Relaxed surfaces of GdMnCu4 (Cmmm)

Miller indices refer to the conventional cell with roughly a = 5.1 Å, b = 8.8 Å, c = 4.1 Å. A slab's termination, or an adsorbate's site, needn't be the most stable one. Unless it was free, the lattice is the bulk crystal's, which may come from another functional.

A (110) slab (24 Cu, 6 Gd and 6 Mn atoms), relaxed in r2SCAN with the first 12 atoms held:
36
Lattice="4.0974 0 0 0 10.2455 0 0 0 27.1251" pbc="T T F"
Gd 0 2.491 12.085
Cu 2.049 5.053 12.085
Gd 0 7.614 12.085
Cu 2.049 10.175 12.085
Cu 0 5.073 13.526
Cu 0 10.195 13.526
Cu 2.049 1.176 14.283
Mn 2.049 3.737 14.283
Cu 2.049 6.298 14.283
Mn 2.049 8.86 14.283
Cu 0 2.401 15.04
Cu 0 7.524 15.04
Cu 2.049 2.557 7.762
Gd 0 5.046 7.781
Cu 2.049 7.68 7.762
Gd 0 10.169 7.781
Cu 0 2.541 9.158
Cu 0 7.664 9.158
Mn 2.049 1.226 9.848
Mn 2.049 6.349 9.848
Cu 2.049 3.808 9.89
Cu 2.049 8.931 9.89
Cu 0 5.039 10.646
Cu 0 10.162 10.646
Cu 2.049 2.363 16.484
Gd 0 5.024 16.48
Cu 2.049 7.486 16.484
Gd 0 10.147 16.48
Cu 0 2.487 18
Cu 0 7.61 18
Cu 2.049 3.794 18.463
Cu 2.049 8.916 18.463
Mn 2.049 1.212 18.829
Mn 2.049 6.334 18.829
Cu 0 4.829 19.198
Cu 0 9.952 19.198

A (010) slab (16 Cu, 4 Gd and 4 Mn atoms, net moment 0.2 μB), relaxed in r2SCAN with the first 12 atoms held:
24
Lattice="4.0974 0 0 0 5.0522 0 0 0 31.6711" pbc="T T F"
Gd 0 0 12.147
Mn 2.049 2.526 12.147
Cu 0 2.526 13.682
Cu 2.049 1.263 14.375
Cu 2.049 3.789 14.375
Cu 0 0 15.068
Mn 2.049 0 16.603
Gd 0 2.526 16.603
Cu 0 0 18.138
Cu 2.049 1.263 18.831
Cu 2.049 3.789 18.831
Cu 0 2.526 19.525
Mn 2.049 0 7.679
Gd 0 2.526 7.815
Cu 0 0 9.218
Cu 2.049 1.268 9.914
Cu 2.049 3.784 9.914
Cu 0 2.526 10.635
Gd 0 0 21.063
Mn 2.049 2.526 21.074
Cu 0 2.526 22.772
Cu 2.049 1.22 23.217
Cu 2.049 3.832 23.217
Cu 0 0 23.775

A (001) slab (24 Cu, 6 Gd and 6 Mn atoms), relaxed in r2SCAN with the first 12 atoms held:
36
Lattice="5.0522 0 0 0 8.9132 0 0 0 25.6236" pbc="T T F"
Mn 2.526 0 11.787
Cu 1.263 2.228 11.787
Cu 3.789 2.228 11.787
Mn 0 4.457 11.787
Cu 1.263 6.685 11.787
Cu 3.789 6.685 11.787
Gd 0 0 13.836
Cu 2.526 1.535 13.836
Cu 0 2.921 13.836
Gd 2.526 4.457 13.836
Cu 0 5.992 13.836
Cu 2.526 7.378 13.836
Mn 2.526 0 7.558
Mn 0 4.457 7.558
Cu 1.263 2.228 7.809
Cu 3.789 2.228 7.809
Cu 1.263 6.685 7.809
Cu 3.789 6.685 7.809
Gd 0 0 9.71
Cu 2.526 1.469 9.746
Cu 0 2.988 9.746
Gd 2.526 4.457 9.71
Cu 0 5.925 9.746
Cu 2.526 7.445 9.746
Mn 2.526 0 15.874
Cu 1.263 2.228 15.883
Cu 3.789 2.228 15.883
Mn 0 4.457 15.874
Cu 1.263 6.685 15.883
Cu 3.789 6.685 15.883
Gd 0 0 17.78
Gd 2.526 4.457 17.78
Cu 2.526 1.501 17.895
Cu 0 2.956 17.895
Cu 0 5.957 17.895
Cu 2.526 7.413 17.895

A (131) slab (40 Cu, 10 Gd and 10 Mn atoms, net moment 0.2 μB), relaxed in r2SCAN:
60
Lattice="6.5049 0 0 1.238 13.0611 0 0 0 26.2386" pbc="T T F"
Cu 2.352 8.208 8.032
Mn 1.22 10.34 8.701
Cu 5.907 1.468 8.823
Mn 0.679 3.668 8.755
Cu 1.939 5.961 8.847
Cu 4.234 7 8.846
Cu 6.534 8.014 8.758
Cu 3.494 0.603 8.9
Gd 3.92 3.748 8.948
Gd 4.417 10.27 8.908
Cu 2.493 12.656 8.891
Cu 6.199 5.806 9.848
Cu 6.751 12.378 9.875
Cu 1.678 4.648 10.933
Mn 5.24 7.949 10.924
Gd 2.003 8.023 10.883
Cu 2.241 11.233 10.918
Cu 4.516 12.287 10.939
Mn 4.6 1.435 10.965
Gd 1.373 1.486 10.993
Cu 5.89 3.644 11.018
Cu 3.944 5.746 10.967
Cu 6.468 10.184 10.965
Cu 4.204 10.048 12.01
Cu 3.621 3.519 12.079
Cu 5.589 2.361 13.143
Cu 1.336 3.452 13.125
Mn 2.633 5.635 13.119
Gd 5.886 5.635 13.119
Cu 3.931 7.817 13.113
Cu 6.183 8.908 13.095
Cu 1.934 9.972 13.056
Mn 3.252 12.165 13.119
Gd 6.505 12.165 13.119
Cu 3.333 1.297 13.182
Cu 1.063 1.221 14.228
Cu 1.646 7.75 14.159
Cu 5.882 7.625 15.221
Gd 3.894 9.783 15.246
Cu 3.025 0.036 15.321
Cu 5.303 1.085 15.274
Mn 6.532 3.32 15.314
Cu 1.323 5.523 15.272
Cu 3.589 6.621 15.306
Mn 7.172 9.834 15.274
Cu 1.988 12.043 15.3
Gd 3.264 3.246 15.355
Cu 5.573 5.463 16.39
Cu 6.259 11.952 16.363
Gd 0.849 0.999 17.331
Gd 1.347 7.521 17.291
Cu 1.773 10.666 17.338
Cu 4.012 11.674 17.347
Cu 1.033 4.269 17.393
Cu 3.328 5.308 17.392
Cu 5.865 9.801 17.416
Mn 4.047 0.929 17.538
Cu 5.238 3.255 17.481
Mn 4.588 7.601 17.483
Cu 2.915 3.061 18.206

A (100) slab (48 Cu, 12 Gd and 12 Mn atoms), relaxed in r2SCAN:
72
Lattice="8.1949 0 0 0 8.9132 0 0 0 30.5367" pbc="T T F"
Cu 6.146 2.468 7.92
Cu 6.146 6.445 7.92
Mn 6.146 0 8.737
Mn 2.049 0 8.782
Cu 4.114 1.481 9.046
Cu 8.178 1.481 9.046
Gd 4.183 4.457 9.008
Gd 8.109 4.457 9.008
Cu 4.114 7.432 9.046
Cu 8.178 7.432 9.046
Cu 2.049 2.235 10.143
Cu 2.049 6.679 10.143
Cu 6.146 2.188 10.283
Cu 6.146 6.726 10.283
Mn 2.049 4.457 11.4
Gd 0.016 0 11.48
Gd 4.082 0 11.48
Cu 0.01 2.93 11.481
Cu 4.087 2.93 11.481
Mn 6.146 4.457 11.503
Cu 0.01 5.983 11.481
Cu 4.087 5.983 11.481
Cu 2.049 2.227 12.721
Cu 2.049 6.686 12.721
Cu 6.146 2.234 12.763
Cu 6.146 6.679 12.763
Mn 2.049 0 14.006
Mn 6.146 0 14.016
Cu 0.001 1.532 14.002
Cu 4.096 1.532 14.002
Gd 0.029 4.457 14.001
Gd 4.068 4.457 14.001
Cu 0.001 7.381 14.002
Cu 4.096 7.381 14.002
Cu 2.049 2.233 15.256
Cu 6.146 2.224 15.281
Cu 2.049 6.681 15.256
Cu 6.146 6.689 15.281
Gd 4.127 0 16.536
Gd 8.165 0 16.536
Cu 4.099 2.924 16.535
Cu 8.194 2.924 16.535
Mn 2.049 4.457 16.521
Mn 6.146 4.457 16.532
Cu 4.099 5.989 16.535
Cu 8.194 5.989 16.535
Cu 2.049 2.223 17.774
Cu 6.146 2.23 17.816
Cu 2.049 6.69 17.774
Cu 6.146 6.683 17.816
Mn 2.049 0 19.033
Mn 6.146 0 19.138
Cu 4.108 1.526 19.056
Cu 8.185 1.526 19.056
Gd 4.113 4.457 19.057
Gd 8.179 4.457 19.057
Cu 4.108 7.387 19.056
Cu 8.185 7.387 19.056
Cu 2.049 2.269 20.254
Cu 2.049 6.644 20.254
Cu 6.146 2.222 20.395
Cu 6.146 6.691 20.395
Gd 0.087 0 21.529
Gd 4.01 0 21.529
Cu 0.016 2.975 21.491
Cu 4.081 2.975 21.491
Cu 0.016 5.938 21.491
Cu 4.081 5.938 21.491
Mn 2.049 4.457 21.801
Mn 6.146 4.457 21.756
Cu 2.049 1.988 22.617
Cu 2.049 6.925 22.617

A (201) slab (40 Cu, 10 Gd and 10 Mn atoms), relaxed in r2SCAN:
60
Lattice="8.9132 0 0 0 9.6271 0 0 0 26.1315" pbc="T T F"
Mn 4.457 8.078 7.689
Cu 1.441 4.762 8.841
Cu 7.472 4.762 8.841
Cu 2.364 7.197 8.846
Cu 6.549 7.197 8.846
Cu 2.863 -0.001 8.866
Cu 6.051 -0.001 8.866
Gd 0 0.229 8.886
Cu 2.107 2.422 8.896
Cu 6.806 2.422 8.896
Gd 4.457 4.972 8.863
Mn 4.457 1.766 9.701
Mn 0 6.63 9.727
Gd 0 3.483 10.935
Cu 2.989 3.51 10.911
Cu 5.924 3.51 10.911
Cu 2.189 5.888 10.92
Cu 6.724 5.888 10.92
Cu 1.479 8.338 10.896
Gd 4.457 8.258 10.866
Cu 7.434 8.338 10.896
Cu 2.248 1.103 10.966
Cu 6.665 1.103 10.966
Mn 0 0.467 12.024
Mn 4.457 5.264 11.998
Cu 2.897 6.976 13.032
Cu 6.016 6.976 13.032
Cu 1.56 2.162 13.099
Gd 4.457 2.16 13.076
Cu 7.353 2.162 13.099
Cu 2.228 4.569 13.066
Cu 6.685 4.569 13.066
Gd 0 6.978 13.056
Cu 2.228 9.382 13.066
Cu 6.685 9.382 13.066
Mn 0 3.873 14.133
Mn 4.457 8.671 14.107
Cu 2.978 0.799 15.235
Cu 5.935 0.799 15.235
Cu 2.267 3.25 15.212
Cu 6.646 3.25 15.212
Cu 1.467 5.627 15.22
Cu 7.446 5.627 15.22
Gd 4.457 5.654 15.196
Cu 2.208 8.034 15.165
Cu 6.705 8.034 15.165
Gd 0 0.88 15.265
Mn 4.457 2.508 16.404
Mn 0 7.371 16.43
Cu 2.35 6.716 17.235
Cu 6.563 6.716 17.235
Gd 4.457 8.909 17.246
Cu 2.092 1.94 17.285
Cu 6.821 1.94 17.285
Gd 0 4.166 17.268
Cu 3.015 4.375 17.29
Cu 5.898 4.375 17.29
Cu 1.594 9.138 17.265
Cu 7.319 9.138 17.265
Mn 0 1.059 18.442
